Relaxed structures: In0.5Al0.5P/In0.5Ga0.5P on GaAs(001)

Each layer is strained to the substrate's lattice, and an alloy is one quasirandom cell.

A superlattice of the two layers (Al12Ga12In24P48), relaxed in r2SCAN:
96
Lattice="7.9917 0 0 0 7.9917 0 0 0 34.0374" pbc="T T T"
Al 7.954 4.03 0.638
Al 4.028 4.025 0.668
Al 4.031 7.955 0.659
In 7.951 7.952 0.677
P 1.99 4.025 1.894
P 5.996 4.093 2.017
P 2.111 7.972 2.013
P 5.871 7.896 2.136
In 2.037 2.04 3.472
In 5.96 2.035 3.513
In 2.035 5.959 3.52
Al 5.962 5.958 3.49
P 7.878 5.991 4.859
P 0.013 1.995 4.969
P 4.117 5.877 4.975
P 3.987 2.105 5.086
Al 4.027 4.026 6.446
In 7.955 4.028 6.448
In 4.029 7.955 6.443
In 7.953 7.955 6.446
P 2.106 4.112 7.815
P 5.878 3.996 7.928
P 1.996 7.885 7.93
P 5.991 0.002 8.042
In 2.035 2.035 9.285
Al 5.96 2.03 9.29
Al 2.031 5.963 9.277
Al 5.961 5.964 9.283
P 0 5.874 10.535
P 7.883 2.112 10.647
P 3.996 5.998 10.651
P 4.11 1.994 10.763
Al 4.023 4.027 12.007
Al 7.959 4.029 12.017
Al 4.027 7.96 12.036
In 7.957 7.957 11.997
P 2.006 3.989 13.257
P 2.089 0.013 13.37
P 5.977 4.117 13.368
P 5.898 7.879 13.482
In 5.964 2.036 14.832
In 2.032 5.961 14.838
In 2.037 2.038 14.877
Al 5.963 5.961 14.863
P 7.899 5.907 16.22
P 7.974 2.093 16.34
P 4.091 5.978 16.326
P 4.026 2.004 16.443
Ga 4.026 4.027 17.695
Ga 7.954 4.038 17.667
Ga 4.035 7.953 17.693
In 7.959 7.958 17.711
P 1.99 4.024 18.931
P 5.994 4.082 19.049
P 2.116 7.976 19.048
P 5.879 7.896 19.165
In 2.043 2.044 20.505
In 5.96 2.032 20.547
Ga 5.953 5.95 20.511
In 2.032 5.959 20.545
P 7.872 5.99 21.877
P 0.017 1.991 21.996
P 4.111 5.884 22
P 3.991 2.111 22.118
Ga 4.037 4.035 23.474
In 7.958 4.029 23.465
In 7.95 7.948 23.469
In 4.032 7.959 23.47
P 2.107 4.105 24.833
P 5.889 3.998 24.947
P 1.995 7.878 24.948
P 5.991 0.005 25.062
In 2.032 2.03 26.299
Ga 5.956 2.035 26.319
Ga 2.038 5.954 26.292
Ga 5.963 5.963 26.305
P 0.005 5.882 27.557
P 7.884 2.113 27.664
P 3.999 5.993 27.668
P 4.101 1.991 27.774
Ga 4.022 4.026 29.02
Ga 7.954 4.035 29.026
In 7.962 7.96 29.011
Ga 4.035 7.954 29.051
P 2.004 3.99 30.275
P 2.094 0.011 30.381
P 5.974 4.106 30.385
P 5.907 7.877 30.491
In 5.96 2.028 31.846
In 2.03 5.962 31.847
In 2.039 2.036 31.883
Ga 5.954 5.957 31.869
P 7.893 5.898 33.227
P 7.976 2.09 33.348
P 4.087 5.977 33.341
P 4.022 2.004 33.462
